Relaxed crystal structures

LiGaPo2 (I-42d), relaxed in r2SCAN+rVV10:
{"group": "I-42d", "cell": {"a": 6.534, "c": 12.141}, "sites": [["Li", "4a", 0, 0, 0], ["Ga", "4b", 0, 0, 0.5], ["Po", "8d", 0.2619, 0.25, 0.125]]}
